Relaxed structures: amorphous Hf57Al43 oxynitride with 21% N

A learned potential made each cell by melting and quenching, and DFT then relaxed it at 0 K.

A cell of the glass, with its volume free (Al17Hf22N13O50), relaxed in r2SCAN+rVV10:
102
Lattice="10.5047 0 0 0 10.5047 0 0 0 10.5047" pbc="T T T"
N 9.788 4.701 0.047
O 0.504 7.018 0.047
O 8.581 7.234 0.118
O 3.821 4.746 0.251
Hf 5.609 0.806 0.427
O 4 10.043 0.354
Hf 9.112 1.229 1.04
Al 4.493 8.459 1.009
O 1.224 9.505 1.035
Al 7.124 7.401 1.077
Hf 9.833 8.663 1.187
Hf 8.089 4.303 1.407
Al 10.486 5.849 1.426
O 3.119 7.438 1.425
Hf 3.045 3.197 1.479
O 1.603 5.041 1.47
O 6.317 5.936 1.674
O 7.167 0.602 1.757
O 4.493 1.762 1.966
N 9.204 2.802 2.265
O 7.969 8.353 2.308
O 1.507 2.38 2.435
Al 1.969 8.513 2.369
O 0.535 7.358 2.491
O 5.184 9.051 2.604
N 9.701 10.342 2.626
N 9.163 5.509 2.73
O 6.611 3.756 2.844
N 3.82 4.403 3.019
Al 5.507 5.159 3.097
Hf 2.41 5.889 3.191
N 2.374 10.027 3.305
Hf 4.161 0.45 3.546
Hf 0.835 0.863 3.528
Hf 7.745 10.036 3.472
Hf 10.079 3.745 3.902
O 2.562 7.674 4.046
Al 8.978 6.541 4.248
Al 5.201 8.245 4.245
Al 6.641 2.83 4.334
O 5.103 6.486 4.259
O 6.198 1.071 4.418
N 1.511 4.656 4.494
O 3.053 1.667 4.623
O 6.774 8.766 4.908
O 8.245 3.153 5.002
Hf 3.286 3.59 4.964
O 9.281 8.099 4.989
N 0.132 2.117 5.073
O 5.365 3.793 5.125
Al 2.556 9.117 5.07
N 4.344 9.617 5.199
O 8.69 0.201 5.251
O 7.514 6.201 5.301
O 9.892 5.408 5.38
O 1 10.158 5.608
Al 9.828 9.489 5.787
Al 8.911 1.835 5.993
O 3.342 5.239 6.294
Al 7.453 7.759 6.343
Hf 5.613 0.125 6.518
Hf 5.4 5.424 6.465
Al 1.047 1.587 6.608
Al 8.563 5.24 6.58
Hf 1.131 4.963 6.685
O 2.347 8.386 6.697
O 2.092 3.05 6.795
O 4.544 1.649 7.124
O 7.12 4.413 7.063
O 7.371 1.513 7.169
O 5.949 7.162 7.399
O 7.302 9.303 7.404
O 9.924 1.595 7.52
O 8.558 6.843 7.509
O 9.994 9.406 7.559
Al 1.258 9.498 7.594
N 9.813 4.433 7.759
O 1.805 0.673 7.989
O 4.698 9.399 7.99
Al 3.382 8.242 8.114
O 1.056 6.399 8.165
N 4.962 4.383 8.258
Hf 8.513 0.205 8.546
Hf 3.611 2.871 8.466
Hf 6.862 3.127 8.571
Al 6.147 8.688 8.753
O 3.672 6.77 9.009
O 1.818 4.054 9.091
Hf 9.672 6.247 9.076
O 2.066 8.964 9.093
Hf 10.271 3.161 9.321
O 5.395 2.231 9.627
O 6.7 10.259 9.56
N 8.354 2.119 9.759
Hf 5.317 5.669 9.876
O 7.054 4.62 10.022
Hf 2.14 5.891 9.96
Hf 2.022 0.216 10.149
O 3.025 1.987 10.253
O 9.283 9.925 10.252
O 0.426 1.494 10.443
N 5.791 7.776 10.364

A cell of the glass, with its volume free (Al17Hf22N13O50), relaxed in r2SCAN+rVV10:
102
Lattice="10.6913 0 0 0 10.6913 0 0 0 10.6913" pbc="T T T"
Al 8.674 3.128 0.017
Al 6.347 5.016 0.065
Hf 3.974 3.269 0.315
O 10.446 3.306 0.324
O 0.608 8.216 0.421
O 0.809 0.313 0.704
N 7.939 1.618 0.654
Al 4.292 6.561 0.744
O 8.861 7.159 0.845
O 5.994 7.266 0.907
O 7.861 4.477 0.971
Al 10.594 6.658 1.037
O 2.289 2.518 1.238
N 4.856 4.86 1.345
O 8.975 9.855 1.366
O 4.599 1.515 1.467
Hf 2.804 0.514 1.636
Al 0.903 3.545 1.658
Hf 7.374 8.675 1.685
O 0.87 5.352 1.776
Hf 0.136 9.529 1.967
O 3.345 7.019 2.279
Hf 8.29 0.967 2.495
Al 8.056 4.509 2.712
O 2.035 9.588 2.686
N 6.817 10.227 2.722
Al 5.509 0.73 2.804
O 0.162 7.521 2.78
Al 1.8 6.264 3.026
O 8.816 2.963 3.152
O 0.694 2.95 3.342
O 2.739 4.777 3.324
O 10.213 0.28 3.355
Hf 4.713 5.306 3.371
O 6.521 1.976 3.508
O 4.172 10.487 3.516
O 9.389 5.446 3.642
O 8.045 7.71 3.634
N 6.698 4.886 3.844
Hf 3.497 8.465 3.802
O 2.436 1.465 4.019
Al 9.677 7.17 4.067
N 5.178 7.228 4.285
Al 0.69 1.013 4.424
Al 6.937 6.599 4.496
Hf 9.964 3.716 4.647
O 2.08 7.131 4.608
Hf 2.474 3.375 4.724
O 4.502 3.711 4.729
Hf 6.454 3.068 5.172
O 0.96 4.684 5.233
O 1.442 10.441 5.487
Hf 3.498 0.442 5.59
O 10.576 2.017 5.689
O 3.796 9.092 5.72
O 8.343 3.916 5.832
N 10.205 7.725 5.802
O 5.306 1.271 5.857
O 7.846 1.518 6.177
O 2.788 2.301 6.426
N 7.178 6.681 6.366
Hf 5.186 7.745 6.371
O 6.677 9.436 6.422
Hf 0.934 6.292 6.486
Al 6.584 0.46 6.758
Hf 8.399 8.412 6.789
O 9.595 10.222 6.836
Hf 0.718 9.292 6.899
O 4.199 6.196 6.997
O 6.246 3.704 7.283
Hf 9.447 1.54 7.398
Hf 7.912 4.987 7.479
O 9.983 5.327 7.504
O 3.298 0.118 7.708
O 1.789 4.856 7.721
N 1.766 7.645 7.886
Al 2.557 1.765 8.076
O 4.955 8.581 8.393
N 6.429 0.931 8.551
N 0.802 2.069 8.594
Al 5.706 2.619 8.567
Hf 3.181 5.99 8.68
N 8.376 8.057 8.71
O 8.923 3.342 8.83
O 0.796 10.033 8.78
O 3.993 2.159 9.106
Hf 0.395 4.139 9.05
O 9.23 0.603 9.234
Hf 4.769 10.431 9.281
O 7.53 5.744 9.459
Hf 6.416 7.783 9.538
O 5.069 6.031 9.701
Al 0.229 0.736 9.766
Al 9.007 6.754 9.798
Hf 1.981 8.75 9.81
Al 7.607 0.405 10.012
O 2.571 4.392 10.011
O 5.909 3.452 10.068
O 10.504 5.885 10.061
O 2.999 7.136 10.376
N 6.534 9.608 10.437
N 3.312 10.122 10.657

A cell of the glass, with its volume free (Al17Hf22N13O50), relaxed in r2SCAN+rVV10:
102
Lattice="10.6719 0 0 0 10.6719 0 0 0 10.6719" pbc="T T T"
O 1.273 5.468 0.038
N 9.917 1.854 0.216
Al 4.814 6.885 0.183
N 3.165 8.054 0.172
O 4.54 1.14 0.47
Hf 8.558 3.67 0.584
O 8.749 6.079 0.597
O 8.891 9.206 0.63
O 6.445 10.111 0.63
O 0.324 7.607 0.795
Al 3.622 2.521 1.038
O 1.925 2.11 1.197
N 6.4 7.306 1.16
Al 6.077 1.028 1.307
O 4.063 5.954 1.513
Hf 2.139 6.634 1.48
N 7.476 2.139 1.634
O 10.407 3.894 1.619
O 1.275 10.137 1.578
Hf 0.277 1.298 1.967
Al 7.737 6.367 2.012
O 4.392 9.236 2.198
O 7.539 4.687 2.277
N 4.698 3.215 2.426
Hf 10.101 8.699 2.441
Hf 6.363 8.904 2.528
Al 6.508 3.396 2.638
O 2.106 4.806 2.609
Al 3.856 4.782 2.788
N 9.687 0.004 3.019
O 5.927 0.547 3.021
N 8.424 7.681 3.012
O 1.617 7.917 2.993
Al 0.524 4.247 3.162
Hf 2.726 9.604 3.252
Hf 7.968 0.97 3.556
O 0.753 2.528 3.637
O 3.442 0.881 3.775
O 10.586 5.543 4.077
O 3.902 5.767 4.248
O 6.18 7.494 4.204
O 7.428 9.773 4.179
O 6.8 2.849 4.316
O 1.366 10.633 4.412
Hf 5.079 1.774 4.494
O 10.223 8.458 4.591
O 3.807 8.758 4.932
Al 4.689 7.162 4.972
Hf 8.036 8.038 5.044
Hf 2.083 1.818 5.073
O 3.786 3.165 5.21
Al 0.121 6.8 5.225
N 8.864 1.432 5.261
Hf 10.201 10.515 5.269
O 1.494 3.716 5.991
Hf 3.087 4.96 5.974
O 1.744 6.674 6.022
N 5.936 1.018 6.299
O 0.49 1.419 6.405
O 4.711 6.313 6.538
N 9.362 6.844 6.477
O 8.643 9.584 6.457
Hf 7.73 2.384 6.58
Hf 4.277 9.722 6.672
O 0.689 9.603 6.836
N 3.157 0.834 6.855
O 6.099 8.751 6.867
O 9.422 3.641 7.043
Al 0.34 3.052 7.108
O 7.055 4.299 7.163
Al 7.087 10.245 7.49
Al 4.703 1.585 7.678
Al 2.234 7.082 7.715
O 3.614 8.215 7.799
Hf 8.742 5.419 7.854
Hf 9.88 8.608 7.877
O 2.544 5.301 7.964
Hf 1.397 0.472 8.06
Al 5.341 7.2 8.066
O 7.963 1.098 8.208
O 4.711 3.291 8.223
O 7.068 6.487 8.447
O 5.21 0.029 8.544
O 1.068 2.493 8.63
Al 6.142 4.601 8.682
O 1.036 7.761 8.748
O 7.997 9.313 8.815
Al 3.632 4.503 9.091
O 9.385 7.082 9.171
N 10.588 10.182 9.259
N 4.851 5.769 9.363
O 2.665 10.459 9.541
O 9.949 4.557 9.558
O 5.604 8.246 9.587
O 7.242 3.909 9.836
Hf 8.898 0.235 10.039
Hf 7.635 7.81 10.183
Hf 4.488 9.804 10.341
O 3.047 3.571 10.395
Al 10.325 6.195 10.414
Hf 1.4 9.063 10.385
Hf 0.929 3.418 10.489

A cell of the glass, with its volume free (Al17Hf22N13O50), relaxed in r2SCAN+rVV10:
102
Lattice="10.679 0 0 0 10.679 0 0 0 10.679" pbc="T T T"
O 0.317 8.029 0.078
O 4.585 2.468 0.291
O 7.174 0.481 0.518
Hf 8.516 2.069 0.55
N 2.975 7.839 0.583
O 10.463 1.27 0.666
Al 10.588 4.577 0.701
O 9.329 5.992 0.723
N 4.442 10.492 0.735
O 8.458 8.817 0.772
Al 1.564 9.117 0.778
Hf 2.995 3.923 1.083
O 4.785 5.138 1.232
N 5.889 7.695 1.182
Hf 6.685 5.698 1.577
Hf 5.442 1.195 1.821
O 6.882 2.774 1.8
Hf 9.875 7.667 1.785
N 0.901 3.719 2.035
Al 7.148 8.753 2.005
Al 0.358 1.988 2.17
Hf 4.003 6.856 2.217
O 0.549 9.229 2.284
O 3.82 2.748 2.475
O 9.311 2.207 2.597
O 2.635 5.493 2.578
O 6.787 10.211 2.861
O 1.54 0.951 3.034
O 8.134 7.596 2.995
O 7.998 4.801 3.055
Al 7.934 3.068 3.153
O 10.413 6.371 3.214
O 5.66 6.181 3.392
O 4.724 0.693 3.707
Hf 1.107 4.912 3.88
O 3.848 7.908 3.942
Al 0.751 10.22 3.852
Hf 3.088 1.963 4.123
Hf 8.715 6.133 4.477
O 7.514 2.154 4.587
Al 5.295 7.13 4.798
Hf 6.202 10.417 4.782
O 10.484 0.648 4.901
O 1.172 8.923 4.863
N 1.782 3.369 5.059
Al 2.532 7.942 5.153
Al 8.904 1.244 5.389
O 10.168 5.054 5.376
N 1.99 6.183 5.417
N 4.474 2.966 5.473
N 6.24 8.521 5.527
O 7.161 5.272 5.613
O 8.044 10.433 5.767
O 2.638 0.876 5.853
Hf 6.336 3.356 6.021
O 9.332 7.433 6.007
O 4.592 6.481 6.257
O 9.638 2.416 6.448
Hf 3.33 4.64 6.356
O 5.2 0.296 6.474
Hf 0.98 1.955 6.526
O 3.242 8.852 6.497
Al 3.929 1.67 6.85
Hf 0.416 6.309 6.769
Hf 8.037 8.685 6.876
O 7.262 1.937 7.163
Al 6.717 5.641 7.359
Hf 5.009 8.487 7.392
O 2.661 2.916 7.502
N 5.386 4.396 7.561
O 6.878 7.291 7.78
Al 2.176 9.512 7.802
O 1.817 5.193 7.865
O 1.229 0.369 8.011
Al 6.136 0.801 7.966
O 8.095 4.658 8.016
N 1.369 7.849 8.176
Hf 8.877 2.817 8.334
N 4.725 1.771 8.525
O 0.363 2.743 8.472
O 9.289 8.981 8.505
N 6.589 9.751 8.504
O 9.866 6.287 8.707
O 3.726 9.787 8.775
O 4.338 7.284 8.943
Al 1.884 3.712 8.999
Al 10.482 7.865 9.109
O 9.264 0.926 9.307
Hf 5.486 3.629 9.486
Hf 2.535 6.554 9.48
O 7.195 2.512 9.603
Al 0.566 1.132 9.695
O 3.51 4.541 9.7
Al 8.652 5.325 9.698
Hf 8.103 10.021 9.846
Hf 3.522 0.92 9.981
O 2.048 2.388 10.275
N 9.382 3.7 10.304
O 6.915 5.239 10.294
O 1.689 10.493 10.415
O 1.344 5.085 10.455
Hf 4.699 8.719 10.503

A cell of the glass, with its volume free (Al17Hf22N13O50), relaxed in r2SCAN+rVV10:
102
Lattice="10.6517 0 0 0 10.6517 0 0 0 10.6517" pbc="T T T"
O 8.854 4.381 0.079
O 4.796 2.128 0.284
Al 10.055 2.983 0.297
Hf 8.895 8.558 0.309
Hf 2.539 7.936 0.702
O 2.833 0.702 0.926
N 0.296 1.402 1.006
Hf 5.673 6.553 1.119
O 9.785 6.914 1.156
Al 4.418 3.25 1.596
Al 9.106 5.329 1.63
Hf 4.971 0.432 1.653
O 1.111 9.041 1.662
Al 1.853 1.928 1.923
O 2.688 3.486 1.989
O 9.936 3.729 2.066
N 3.746 7.088 2.116
N 8.991 9.485 2.055
O 7.425 5.721 2.161
N 4.966 4.787 2.35
O 6.788 0.3 2.473
O 6.057 8.332 2.561
Hf 10.352 0.277 2.675
O 1.264 6.214 2.862
Hf 10.368 7.808 2.937
O 4.966 2.076 2.962
Hf 3.102 5.334 3.146
O 3.956 10.156 3.12
Al 6.485 4.694 3.243
Al 7.476 9.317 3.198
O 7.472 3.269 3.503
O 9.535 5.811 3.484
N 1.429 1.286 3.614
Al 9.246 3.3 3.626
Hf 4.28 8.247 3.756
O 9.343 1.532 3.94
O 8.465 8.025 3.98
Hf 6.592 1.48 4.132
O 0.104 9.462 4.079
Al 0.513 5.362 4.297
Al 8.167 6.423 4.464
Hf 2.913 0.413 4.744
O 6.57 5.675 4.707
O 2.077 4.505 4.77
O 7.284 10.315 4.805
O 3.734 6.448 4.906
O 2.771 8.996 5.034
N 10.148 3.927 5.118
O 5.578 8.283 5.293
O 4.98 0.697 5.486
Hf 0.268 1.9 5.481
N 0.689 6.82 5.538
O 3.078 2.261 5.697
Hf 0.736 8.953 5.88
O 6.472 2.641 5.977
O 1.368 0.268 6.128
O 8.669 6.338 6.128
Al 4.706 2.329 6.42
Al 2.514 3.845 6.388
Hf 5.599 6.501 6.415
Al 2.473 6.75 6.351
Hf 6.159 9.849 6.466
O 9.529 1.365 6.807
O 4.245 4.125 6.863
Hf 10.249 5.199 6.896
O 1.037 3.014 7.131
N 9.808 9.049 7.216
Al 8.59 7.665 7.301
O 3.955 6.977 7.445
Hf 7.842 2.482 7.462
O 1.765 5.335 7.48
N 6.807 8.094 7.508
O 1.938 8.247 7.504
O 7.293 0.441 7.624
O 6.35 5.321 7.847
O 8.912 4.141 7.854
O 4.553 9.703 8.084
O 4.58 1.933 8.155
Hf 9.205 10.604 8.467
N 9.472 6.634 8.611
Al 3.443 8.31 8.585
Al 0.68 2.364 8.728
Hf 0.406 7.911 8.85
Hf 5.078 3.947 8.887
O 6.919 3.067 9.056
O 1.796 1.094 9.184
O 9.689 1.852 9.3
Al 1.877 5.058 9.422
Hf 7.795 5.353 9.355
Hf 6.193 8.718 9.438
Hf 3.819 0.686 9.513
O 3.356 4.266 9.732
O 0.691 3.77 9.823
O 7.828 9.859 9.771
O 2.584 9.44 9.869
N 10.459 9.552 9.892
N 1.661 6.746 10.031
O 4.447 7.684 10.118
O 5.925 5.062 10.402
N 7.239 7.306 10.469
O 5.218 10.216 10.55
Al 1.213 10.648 10.627
